Relaxed structures: Pm-3m LuMg(100) on Im-3m Ra(100)

2 cells of LuMg(100) on 1 of Ra(100), with [01-1] along [001]; the film is strained by −0.9% and −0.9% in the plane and +1.1% along its normal. The learned potential PET-MAD placed the film on the substrate, for up to three pairs of terminations. DFT then relaxed up to 6 Å on each side of the interface, with the rest of the substrate held and the rest of the film rigid, and the same atoms of each slab alone.

The interface (8 Lu, 8 Mg and 5 Ra atoms), relaxed in r2SCAN+rVV10:
21
Lattice="5.1969 0 0 0 5.1969 0 0 0 40.32" pbc="T T F"
Ra 0.006 0.021 7.332
Ra 2.596 2.612 10.27
Ra 0 0 12.974
Ra 2.623 2.595 15.905
Ra 0.029 5.194 17.252
Lu 0.033 2.592 20.001
Lu 2.631 5.189 20.001
Mg 0.033 5.19 21.821
Mg 2.632 2.591 21.908
Lu 0.034 2.591 23.691
Lu 2.633 5.189 23.691
Mg 2.633 2.591 25.599
Mg 0.034 5.19 25.599
Lu 0.034 2.591 27.474
Lu 2.633 5.19 27.474
Mg 2.634 2.591 29.306
Mg 0.036 5.189 29.306
Lu 0.035 2.591 31.174
Lu 2.634 5.189 31.174
Mg 2.633 2.59 33.098
Mg 0.034 5.188 33.098

The slab of Im-3m Ra(100) alone (5 Ra atoms), relaxed in r2SCAN+rVV10:
5
Lattice="5.1969 0 0 0 5.1969 0 0 0 25.6" pbc="T T F"
Ra 0.006 0.021 7.142
Ra 2.596 2.612 10.081
Ra 0 0 12.784
Ra 2.6 2.598 15.271
Ra 0.002 5.196 17.968

The strained slab of Pm-3m LuMg(100) alone (8 Lu and 8 Mg atoms), relaxed in r2SCAN+rVV10:
16
Lattice="5.1969 0 0 0 5.1969 0 0 0 26.88" pbc="T T F"
Lu 0.04 2.59 6.873
Lu 2.639 5.188 6.873
Mg 2.639 2.589 8.702
Mg 0.04 5.188 8.702
Lu 0.04 2.589 10.553
Lu 2.638 5.188 10.553
Mg 2.638 2.589 12.456
Mg 0.039 5.187 12.456
Lu 0.039 2.589 14.331
Lu 2.638 5.187 14.331
Mg 2.639 2.589 16.163
Mg 0.041 5.187 16.163
Lu 0.04 2.589 18.031
Lu 2.639 5.187 18.031
Mg 2.638 2.587 19.955
Mg 0.039 5.186 19.955

The interface (8 Lu, 8 Mg and 5 Ra atoms), relaxed in r2SCAN+rVV10:
21
Lattice="5.1969 0 0 0 5.1969 0 0 0 40.32" pbc="T T F"
Ra 0.006 0.021 6.701
Ra 2.596 2.612 9.639
Ra 0 0 12.342
Ra 2.596 2.6 14.954
Ra 5.19 0.004 17.787
Mg 2.585 0.009 20.547
Mg 5.175 2.606 20.547
Lu 5.18 0.008 22.479
Lu 2.579 2.607 22.492
Mg 2.581 0.009 24.379
Mg 5.177 2.607 24.379
Lu 5.178 0.009 26.255
Lu 2.579 2.607 26.255
Mg 2.579 0.009 28.13
Mg 5.178 2.607 28.13
Lu 5.176 0.009 29.972
Lu 2.578 2.607 29.972
Mg 2.581 0.012 31.815
Mg 5.18 2.61 31.815
Lu 5.181 0.009 33.662
Lu 2.583 2.608 33.662

The strained slab of Pm-3m LuMg(100) alone (8 Lu and 8 Mg atoms), relaxed in r2SCAN+rVV10:
16
Lattice="5.1969 0 0 0 5.1969 0 0 0 26.88" pbc="T T F"
Mg 2.572 0.011 6.79
Mg 5.17 2.61 6.79
Lu 5.17 0.011 8.782
Lu 2.572 2.61 8.782
Mg 2.572 0.011 10.679
Mg 5.17 2.61 10.679
Lu 5.17 0.011 12.544
Lu 2.572 2.61 12.544
Mg 2.572 0.011 14.419
Mg 5.17 2.61 14.419
Lu 5.168 0.012 16.261
Lu 2.57 2.61 16.261
Mg 2.574 0.014 18.104
Mg 5.172 2.613 18.104
Lu 5.173 0.012 19.951
Lu 2.575 2.611 19.951
